Relaxed surfaces of Sn4Pt5Sc5Pd4Zn (P3m1)

Miller indices refer to the conventional cell with roughly a = 4.4 Å, c = 21.2 Å. A slab's termination, or an adsorbate's site, needn't be the most stable one. Unless it was free, the lattice is the bulk crystal's, which may come from another functional.

A (0001) slab (4 Pd, 5 Pt, 5 Sc, 4 Sn and 1 Zn atoms), relaxed in r2SCAN with the first 10 atoms held:
19
Lattice="4.4682 0 0 -2.2341 3.8696 0 0 0 33.3893" pbc="T T F"
Sc 2.234 1.29 11.682
Pt 0 2.58 13.029
Zn 0 0 13.718
Pt 2.234 1.29 14.419
Sc 0 2.58 15.757
Pt 2.234 1.29 17.192
Sn 0 0 17.942
Pd 0 2.58 18.707
Sc 2.234 1.29 20.083
Pd 0 2.58 21.471
Sc 0 2.58 7.594
Pd 2.234 1.29 8.51
Sn 0 0 9.476
Pt 0 2.58 10.263
Sn 0 0 22.228
Pd 2.234 1.29 22.917
Sc 0 2.58 24.431
Pt 2.234 1.29 25.687
Sn 0 0 26.285

A (0001) slab (4 Pd, 5 Pt, 5 Sc, 4 Sn and 1 Zn atoms), relaxed in r2SCAN with the first 9 atoms held:
19
Lattice="4.4682 0 0 -2.2341 3.8696 0 0 0 33.4097" pbc="T T F"
Pt 0 2.58 11.953
Sc 2.234 1.29 13.388
Pt 0 2.58 14.735
Zn 0 0 15.424
Pt 2.234 1.29 16.124
Sc 0 2.58 17.463
Pt 2.234 1.29 18.897
Sn 0 0 19.648
Pd 0 2.58 20.413
Sn 0 0 7.118
Pt 2.234 1.29 7.727
Sc 0 2.58 9.002
Pd 2.234 1.29 10.481
Sn 0 0 11.212
Sc 2.234 1.29 21.795
Pd 0 2.58 23.169
Sn 0 0 23.968
Pd 2.234 1.29 24.885
Sc 0 2.58 25.84

A (10-17) slab (20 Pd, 25 Pt, 25 Sc, 20 Sn and 5 Zn atoms), relaxed in r2SCAN with the first 33 atoms held:
95
Lattice="4.4682 0 0 2.2341 33.7634 0 0 0 26.6523" pbc="T T F"
Pd 4.468 3.561 11.143
Pt 2.234 27.726 11.208
Pt 4.468 22.961 11.287
Sc 2.234 18.187 11.353
Sn 2.234 15.099 11.524
Sn 4.468 1.035 12.07
Sn 4.468 20.479 12.272
Sc 2.234 3.348 13.017
Pt 2.234 32.281 13.008
Pd 4.468 8.208 13.066
Pt 2.234 13.053 13.096
Pd 4.468 17.881 13.103
Pt 4.468 27.521 13.093
Sn 2.234 6.669 13.159
Sc 2.234 22.783 13.208
Sc 2.234 9.977 13.284
Zn 2.234 26.068 13.301
Pd 4.468 5.212 13.361
Sc 2.234 29.355 13.397
Pd 2.234 0.457 13.454
Pt 4.468 24.622 13.519
Pt 2.234 19.857 13.597
Sc 4.468 15.083 13.663
Sn 4.468 11.995 13.834
Sn 4.468 31.694 14.38
Sn 2.234 17.375 14.582
Sc 4.468 0.243 15.327
Pt 4.468 29.176 15.318
Pd 2.234 5.103 15.376
Pt 4.468 9.948 15.406
Pd 2.234 14.777 15.413
Pt 2.234 24.417 15.403
Sn 4.468 3.564 15.469
Sn 4.468 7.758 7.873
Sn 2.234 12.978 8.402
Sn 4.468 17.887 8.439
Sc 2.234 9.706 8.529
Pt 4.468 5.053 8.626
Pd 4.468 14.467 8.551
Zn 2.234 31.981 8.604
Pd 2.234 6.726 8.743
Pd 4.468 11.48 8.732
Sc 2.234 16.094 8.714
Pd 4.468 24.267 8.656
Pt 4.468 33.314 8.747
Sc 2.234 28.865 8.802
Pt 2.234 19.176 8.891
Pt 4.468 30.558 8.933
Sc 4.468 1.328 9.027
Pt 2.234 26.023 9.143
Sc 4.468 20.926 9.172
Sn 2.234 3.907 9.317
Sn 2.234 23.412 9.726
Pt 2.234 1.597 10.615
Pd 2.234 11.358 10.704
Pt 4.468 16.248 10.737
Sc 4.468 6.421 10.811
Sn 4.468 9.8 10.844
Sc 4.468 13.115 10.929
Pd 2.234 21.043 10.866
Sc 4.468 25.872 10.87
Pt 2.234 30.574 10.868
Pd 2.234 8.32 11.042
Zn 4.468 29.084 11.017
Sc 4.468 32.332 11.139
Sc 4.468 19.792 15.479
Zn 4.468 23.049 15.596
Pd 2.234 2.079 15.711
Sc 4.468 6.879 15.67
Pt 2.234 21.567 15.745
Sc 4.468 26.262 15.752
Pd 2.234 31.124 15.79
Sc 2.234 12.01 15.923
Pt 4.468 16.726 15.982
Sn 2.234 8.976 16.369
Sn 2.234 28.699 16.86
Pt 2.234 26.112 17.48
Sc 4.468 31.029 17.451
Pd 4.468 2.006 17.649
Sn 4.468 14.6 17.576
Sc 2.234 16.975 17.607
Pt 2.234 6.702 17.693
Pt 4.468 21.555 17.671
Pd 4.468 11.67 17.794
Sc 2.234 23.261 17.803
Pd 2.234 32.875 17.843
Sc 2.234 3.738 17.883
Pt 4.468 18.791 17.86
Sn 2.234 0.493 17.987
Zn 2.234 20.115 17.982
Pd 4.468 27.91 17.982
Pt 2.234 13.415 18.057
Sc 4.468 8.672 18.327
Sn 4.468 5.54 18.581
Sn 2.234 10.77 18.922

A (01-17) slab (20 Pd, 25 Pt, 25 Sc, 20 Sn and 5 Zn atoms), relaxed in r2SCAN with the first 34 atoms held:
95
Lattice="4.4682 0 0 -2.2341 33.7634 0 0 0 25.7294" pbc="T T F"
Zn 2.234 14.035 11.207
Sn 0 28.4 11.349
Sc 0 11.785 12.07
Pt 0 2.055 12.182
Pd 2.234 6.884 12.175
Sn 0 8.446 12.236
Pt 2.234 16.523 12.185
Pd 0 30.973 12.212
Pt 0 21.283 12.27
Sc 2.234 26.113 12.261
Sc 0 5.12 12.385
Sn 2.234 22.766 12.438
Pt 2.234 9.894 12.451
Pt 0 14.659 12.529
Pd 0 24.257 12.594
Sc 2.234 19.392 12.651
Pd 2.234 29.012 12.687
Sc 2.234 0.014 12.764
Sn 2.234 3.066 12.984
Zn 0 17.14 13.517
Sn 2.234 31.504 13.659
Sc 2.234 14.89 14.38
Pd 0 0.314 14.522
Pt 2.234 5.159 14.492
Pd 0 9.988 14.485
Sn 2.234 11.551 14.546
Pt 0 19.628 14.495
Pt 2.234 24.388 14.58
Sc 0 29.218 14.571
Sc 2.234 8.224 14.695
Sn 0 25.871 14.748
Pt 0 12.998 14.761
Pt 2.234 17.763 14.839
Pd 2.234 27.362 14.904
Sn 0 2.404 7.287
Pd 2.234 0.844 7.536
Sn 2.234 16.661 7.545
Sn 0 31.115 7.461
Sc 0 5.608 7.746
Pd 0 24.541 7.73
Pt 2.234 3.789 7.827
Pt 2.234 10.433 7.775
Pt 0 15.266 7.838
Pt 2.234 29.709 7.839
Pd 0 18.179 7.941
Sc 2.234 19.911 7.882
Sc 2.234 32.997 7.879
Pt 0 8.612 8.126
Pd 2.234 22.795 8.142
Sc 2.234 13.364 8.224
Sc 0 28.043 8.23
Zn 0 11.128 8.807
Sn 2.234 25.422 8.785
Sc 2.234 8.716 9.74
Pt 0 32.707 9.739
Pd 0 3.691 9.803
Pt 0 13.488 9.865
Pt 2.234 18.136 9.908
Sc 0 22.998 9.892
Pd 2.234 27.815 9.907
Sc 2.234 1.903 9.996
Sn 2.234 5.23 10.042
Pt 0 6.766 10.146
Sn 0 19.612 10.187
Sc 2.234 30.607 10.21
Pt 2.234 11.64 10.303
Sc 0 16.301 10.308
Pd 2.234 21.165 10.287
Pd 0 25.92 10.309
Sn 2.234 33.528 10.898
Sc 0 22.465 14.893
Sc 0 3.08 15.071
Pd 0 32.139 15.055
Sn 0 6.122 15.481
Zn 2.234 20.163 15.913
Sn 2.234 0.822 16.179
Sc 0 17.817 16.484
Sc 2.234 32.182 16.697
Pt 0 8.412 16.792
Pd 2.234 13.027 16.784
Pt 2.234 15.943 16.847
Pt 2.234 22.727 16.836
Pd 2.234 3.497 16.871
Pt 0 27.373 16.893
Sc 0 11.372 16.971
Pt 0 20.935 16.966
Sn 0 14.573 17.081
Sc 2.234 25.52 17.068
Pd 0 30.289 17.061
Pd 0 1.665 17.261
Sn 2.234 28.839 17.28
Sc 2.234 6.474 17.436
Sn 2.234 9.586 17.657
Zn 0 23.416 17.784
Sn 0 4.387 18.036
